Relaxed structures from a DFT study of InP (F-43m); in biaxial tension in (111)

They can include metastable forms, forms that only their symmetry keeps from distorting, and reference structures, such as a clean host or a free molecule. Many lattices were held, and may come from another functional.

The crystal (InP), relaxed in r2SCAN with its biaxial tensile strain held at 0.8% and its other strains free:
{"group": "R3m", "cell": {"a": 4.21, "c": 10.182}, "sites": [["In", "3a", 0, 0, 0.9993], ["P", "3a", 0, 0, 0.2507]]}

The crystal (InP), relaxed in r2SCAN with its biaxial tensile strain held at 2% and its other strains free:
{"group": "R3m", "cell": {"a": 4.26, "c": 10.113}, "sites": [["In", "3a", 0, 0, 0.9983], ["P", "3a", 0, 0, 0.2517]]}

The crystal (InP), relaxed in r2SCAN with its biaxial tensile strain held at 4% and its other strains free:
{"group": "R3m", "cell": {"a": 4.343, "c": 10.006}, "sites": [["In", "3a", 0, 0, 0.9969], ["P", "3a", 0, 0, 0.2531]]}

The crystal (InP), relaxed in r2SCAN with its biaxial tensile strain held at 6% and its other strains free:
{"group": "R3m", "cell": {"a": 4.427, "c": 9.91}, "sites": [["In", "3a", 0, 0, 0.9956], ["P", "3a", 0, 0, 0.2544]]}

The crystal (InP), relaxed in r2SCAN with its biaxial tensile strain held at 8% and its other strains free:
{"group": "R3m", "cell": {"a": 4.511, "c": 9.823}, "sites": [["In", "3a", 0, 0, 0.9946], ["P", "3a", 0, 0, 0.2554]]}

The crystal (InP), relaxed in r2SCAN with its biaxial tensile strain held at 10% and its other strains free:
{"group": "R3m", "cell": {"a": 4.594, "c": 9.741}, "sites": [["In", "3a", 0, 0, 0.9936], ["P", "3a", 0, 0, 0.2564]]}

The crystal (InP), relaxed in r2SCAN with its biaxial tensile strain held at 12% and its other strains free:
{"group": "R3m", "cell": {"a": 4.678, "c": 9.664}, "sites": [["In", "3a", 0, 0, 0.9927], ["P", "3a", 0, 0, 0.2573]]}

The crystal (InP), relaxed in r2SCAN with its biaxial tensile strain held at 14% and its other strains free:
{"group": "R3m", "cell": {"a": 4.761, "c": 9.592}, "sites": [["In", "3a", 0, 0, 0.9919], ["P", "3a", 0, 0, 0.2581]]}

The crystal (InP), relaxed in r2SCAN with its biaxial tensile strain held at 16% and its other strains free:
{"group": "R3m", "cell": {"a": 4.845, "c": 9.525}, "sites": [["In", "3a", 0, 0, 0.9912], ["P", "3a", 0, 0, 0.2588]]}

The crystal (InP), relaxed in r2SCAN with its biaxial tensile strain held at 18% and its other strains free:
{"group": "R3m", "cell": {"a": 4.928, "c": 9.462}, "sites": [["In", "3a", 0, 0, 0.9906], ["P", "3a", 0, 0, 0.2594]]}

The crystal (InP), relaxed in r2SCAN with its biaxial tensile strain held at 22% and its other strains free:
{"group": "R3m", "cell": {"a": 5.095, "c": 9.333}, "sites": [["In", "3a", 0, 0, 0.9893], ["P", "3a", 0, 0, 0.2607]]}

The crystal (InP), relaxed in r2SCAN with its biaxial tensile strain held at 24% and its other strains free:
{"group": "R3m", "cell": {"a": 5.179, "c": 9.271}, "sites": [["In", "3a", 0, 0, 0.9887], ["P", "3a", 0, 0, 0.2613]]}

The crystal (InP), relaxed in r2SCAN with its biaxial tensile strain held at 26% and its other strains free:
{"group": "R3m", "cell": {"a": 5.262, "c": 9.213}, "sites": [["In", "3a", 0, 0, 0.9882], ["P", "3a", 0, 0, 0.2618]]}

The crystal (InP), relaxed in r2SCAN with its biaxial tensile strain held at 20% and its other strains free:
{"group": "R3m", "cell": {"a": 5.012, "c": 9.395}, "sites": [["In", "3a", 0, 0, 0.9899], ["P", "3a", 0, 0, 0.2601]]}

The crystal (InP), relaxed in PBEsol with its biaxial tensile strain held at 0.8% and its other strains free:
{"group": "R3m", "cell": {"a": 4.19, "c": 10.133}, "sites": [["In", "3a", 0, 0, 0.9993], ["P", "3a", 0, 0, 0.2507]]}

The crystal (InP), relaxed in PBEsol with its biaxial tensile strain held at 2% and its other strains free:
{"group": "R3m", "cell": {"a": 4.24, "c": 10.06}, "sites": [["In", "3a", 0, 0, 0.9982], ["P", "3a", 0, 0, 0.2518]]}

The crystal (InP), relaxed in PBEsol with its biaxial tensile strain held at 4% and its other strains free:
{"group": "R3m", "cell": {"a": 4.323, "c": 9.949}, "sites": [["In", "3a", 0, 0, 0.9967], ["P", "3a", 0, 0, 0.2533]]}

The crystal (InP), relaxed in PBEsol with its biaxial tensile strain held at 6% and its other strains free:
{"group": "R3m", "cell": {"a": 4.406, "c": 9.851}, "sites": [["In", "3a", 0, 0, 0.9953], ["P", "3a", 0, 0, 0.2547]]}

The crystal (InP), relaxed in PBEsol with its biaxial tensile strain held at 8% and its other strains free:
{"group": "R3m", "cell": {"a": 4.489, "c": 9.758}, "sites": [["In", "3a", 0, 0, 0.9942], ["P", "3a", 0, 0, 0.2558]]}

The crystal (InP), relaxed in PBEsol with its biaxial tensile strain held at 10% and its other strains free:
{"group": "R3m", "cell": {"a": 4.573, "c": 9.67}, "sites": [["In", "3a", 0, 0, 0.9931], ["P", "3a", 0, 0, 0.2569]]}

The crystal (InP), relaxed in PBEsol with its biaxial tensile strain held at 12% and its other strains free:
{"group": "R3m", "cell": {"a": 4.656, "c": 9.586}, "sites": [["In", "3a", 0, 0, 0.992], ["P", "3a", 0, 0, 0.258]]}

The crystal (InP), relaxed in PBEsol with its biaxial tensile strain held at 14% and its other strains free:
{"group": "R3m", "cell": {"a": 4.739, "c": 9.504}, "sites": [["In", "3a", 0, 0, 0.991], ["P", "3a", 0, 0, 0.259]]}

The crystal (InP), relaxed in PBEsol with its biaxial tensile strain held at 16% and its other strains free:
{"group": "R3m", "cell": {"a": 4.822, "c": 9.425}, "sites": [["In", "3a", 0, 0, 0.99], ["P", "3a", 0, 0, 0.26]]}

The crystal (InP), relaxed in PBEsol with its biaxial tensile strain held at 18% and its other strains free:
{"group": "R3m", "cell": {"a": 4.905, "c": 9.352}, "sites": [["In", "3a", 0, 0, 0.9892], ["P", "3a", 0, 0, 0.2608]]}

The crystal (InP), relaxed in PBEsol with its biaxial tensile strain held at 22% and its other strains free:
{"group": "R3m", "cell": {"a": 5.071, "c": 9.229}, "sites": [["In", "3a", 0, 0, 0.988], ["P", "3a", 0, 0, 0.262]]}

The crystal (InP), relaxed in PBEsol with its biaxial tensile strain held at 24% and its other strains free:
{"group": "R3m", "cell": {"a": 5.155, "c": 9.163}, "sites": [["In", "3a", 0, 0, 0.9873], ["P", "3a", 0, 0, 0.2627]]}

The crystal (InP), relaxed in PBEsol with its biaxial tensile strain held at 26% and its other strains free:
{"group": "R3m", "cell": {"a": 5.238, "c": 9.087}, "sites": [["In", "3a", 0, 0, 0.9865], ["P", "3a", 0, 0, 0.2635]]}

The crystal (InP), relaxed in PBEsol with its biaxial tensile strain held at 20% and its other strains free:
{"group": "R3m", "cell": {"a": 4.988, "c": 9.29}, "sites": [["In", "3a", 0, 0, 0.9886], ["P", "3a", 0, 0, 0.2614]]}

The crystal (InP), relaxed in RPBE with its biaxial tensile strain held at 0.8% and its other strains free:
{"group": "R3m", "cell": {"a": 4.288, "c": 10.38}, "sites": [["In", "3a", 0, 0, 0.9994], ["P", "3a", 0, 0, 0.2506]]}

The crystal (InP), relaxed in RPBE with its biaxial tensile strain held at 2% and its other strains free:
{"group": "R3m", "cell": {"a": 4.339, "c": 10.321}, "sites": [["In", "3a", 0, 0, 0.9986], ["P", "3a", 0, 0, 0.2514]]}

The crystal (InP), relaxed in RPBE with its biaxial tensile strain held at 4% and its other strains free:
{"group": "R3m", "cell": {"a": 4.425, "c": 10.229}, "sites": [["In", "3a", 0, 0, 0.9974], ["P", "3a", 0, 0, 0.2526]]}

The crystal (InP), relaxed in RPBE with its biaxial tensile strain held at 6% and its other strains free:
{"group": "R3m", "cell": {"a": 4.51, "c": 10.145}, "sites": [["In", "3a", 0, 0, 0.9964], ["P", "3a", 0, 0, 0.2536]]}

The crystal (InP), relaxed in RPBE with its biaxial tensile strain held at 8% and its other strains free:
{"group": "R3m", "cell": {"a": 4.595, "c": 10.067}, "sites": [["In", "3a", 0, 0, 0.9955], ["P", "3a", 0, 0, 0.2545]]}

The crystal (InP), relaxed in RPBE with its biaxial tensile strain held at 10% and its other strains free:
{"group": "R3m", "cell": {"a": 4.68, "c": 9.998}, "sites": [["In", "3a", 0, 0, 0.9948], ["P", "3a", 0, 0, 0.2552]]}

The crystal (InP), relaxed in RPBE with its biaxial tensile strain held at 12% and its other strains free:
{"group": "R3m", "cell": {"a": 4.765, "c": 9.936}, "sites": [["In", "3a", 0, 0, 0.9941], ["P", "3a", 0, 0, 0.2559]]}

The crystal (InP), relaxed in RPBE with its biaxial tensile strain held at 14% and its other strains free:
{"group": "R3m", "cell": {"a": 4.85, "c": 9.878}, "sites": [["In", "3a", 0, 0, 0.9935], ["P", "3a", 0, 0, 0.2565]]}

The crystal (InP), relaxed in RPBE with its biaxial tensile strain held at 16% and its other strains free:
{"group": "R3m", "cell": {"a": 4.935, "c": 9.824}, "sites": [["In", "3a", 0, 0, 0.993], ["P", "3a", 0, 0, 0.257]]}

The crystal (InP), relaxed in RPBE with its biaxial tensile strain held at 20% and its other strains free:
{"group": "R3m", "cell": {"a": 5.105, "c": 9.723}, "sites": [["In", "3a", 0, 0, 0.9921], ["P", "3a", 0, 0, 0.2579]]}

The crystal (InP), relaxed in RPBE with its biaxial tensile strain held at 22% and its other strains free:
{"group": "R3m", "cell": {"a": 5.19, "c": 9.678}, "sites": [["In", "3a", 0, 0, 0.9918], ["P", "3a", 0, 0, 0.2582]]}

The crystal (InP), relaxed in RPBE with its biaxial tensile strain held at 24% and its other strains free:
{"group": "R3m", "cell": {"a": 5.275, "c": 9.637}, "sites": [["In", "3a", 0, 0, 0.9915], ["P", "3a", 0, 0, 0.2585]]}

The crystal (InP), relaxed in RPBE with its biaxial tensile strain held at 18% and its other strains free:
{"group": "R3m", "cell": {"a": 5.02, "c": 9.771}, "sites": [["In", "3a", 0, 0, 0.9925], ["P", "3a", 0, 0, 0.2575]]}
